Relaxed surfaces of Na2Cr2O7 (P-1)

Miller indices refer to the conventional cell with roughly a = 6.7 Å, b = 6.9 Å, c = 7.2 Å, alpha = 66.4°, beta = 89.9°, gamma = 85.5°. A slab's termination, or an adsorbate's site, needn't be the most stable one. Unless it was free, the lattice is the bulk crystal's, which may come from another functional.

A (101) slab (12 Cr, 12 Na and 42 O atoms), relaxed in r2SCAN:
66
Lattice="6.9678 0 0 2.4906 9.3318 0 0 0 29.4471" pbc="T T F"
O 0.928 1.759 7.448
O 3.417 0.866 7.639
Na 5.674 1.517 8.004
Cr 2.245 1.684 8.36
O 2.924 3.296 8.597
O 8.102 5.379 8.745
O 8.403 8.797 9.024
O 3.699 5.82 9.331
Cr 2.459 4.778 9.407
O 1.881 1.02 9.796
Na 6.025 5.224 9.922
O 5.834 2.847 10.089
O 6.296 7.561 10.122
Na 3.899 8.011 10.288
Cr 7.616 8.451 10.375
O 2.137 4.405 10.942
O 4.594 0.627 11.106
O 8.656 7.724 11.373
Cr 5.506 2.084 11.484
Na 2.146 2.261 11.869
O 6.852 1.674 12.255
O 6.527 5.187 12.322
O 4.23 6.502 12.297
O 4.543 2.961 12.421
Na 1.968 5.901 12.759
Cr 5.502 6.077 13.181
O 2.279 0.39 13.28
O 6.411 7.525 13.611
O 2.068 3.756 13.763
Cr 5.898 9.077 14.236
O 4.701 0.69 14.34
Na 0.101 0.278 14.499
O 5.044 5.34 14.543
Na 4.715 2.994 14.948
O 2.262 7.263 14.904
O 7.083 2.581 15.107
Cr 1.409 3.526 15.211
O 5.239 8.847 15.684
O 7.864 5.078 15.836
O 2.537 2.881 16.167
Cr 1.804 6.526 16.266
Na 5.339 6.702 16.688
O 0.273 0.31 17.026
O 7.747 7.416 17.125
O 4.932 1.598 17.192
O 3.077 6.101 17.151
Na 2.67 1.01 17.578
Cr 6.277 1.187 17.963
O 5.618 4.879 18.074
O 7.19 2.644 18.341
O 5.17 8.198 18.505
Cr 6.658 4.152 19.072
Na 3.407 4.592 19.159
O 7.979 5.042 19.325
O 5.95 0.425 19.359
Na 8.249 7.379 19.525
O 2.935 2.251 19.651
Cr 4.848 7.825 20.04
O 3.608 6.783 20.116
O 5.871 3.806 20.423
O 6.173 7.224 20.702
O 4.382 9.307 20.85
Cr 2.571 1.587 21.087
Na 6.11 1.754 21.443
O 1.399 2.405 21.808
O 3.888 1.512 21.999
